Relaxed crystal structures

AgBa2F6 (I4/mmm), relaxed in r2SCAN:
{"group": "I4/mmm", "cell": {"a": 4.42, "c": 14.94}, "sites": [["Ba", "4e", 0, 0, 0.3435], ["Ag", "2a", 0, 0, 0], ["F", "4e", 0, 0, 0.1386], ["F", "4d", 0, 0.5, 0.25], ["F", "4c", 0, 0.5, 0]]}

CsCu2F7 (Cmmm), relaxed in r2SCAN:
{"group": "Cmmm", "cell": {"a": 7.447, "b": 20.273, "c": 3.791}, "sites": [["Cs", "4i", 0, 0.2342, 0], ["Cu", "8q", 0.2521, 0.0899, 0.5], ["F", "4h", 0.197, 0, 0.5], ["F", "4j", 0, 0.1092, 0.5], ["F", "4j", 0, 0.4286, 0.5], ["F", "8p", 0.2492, 0.092, 0], ["F", "8q", 0.2113, 0.3205, 0.5]]}

RbCu2F7 (Cmmm), relaxed in r2SCAN:
{"group": "Cmmm", "cell": {"a": 7.374, "b": 19.635, "c": 3.765}, "sites": [["Rb", "4i", 0, 0.2352, 0], ["Cu", "8q", 0.252, 0.0927, 0.5], ["F", "4h", 0.1922, 0, 0.5], ["F", "4j", 0, 0.1151, 0.5], ["F", "4j", 0, 0.4283, 0.5], ["F", "8p", 0.2487, 0.0951, 0], ["F", "8q", 0.2084, 0.3149, 0.5]]}
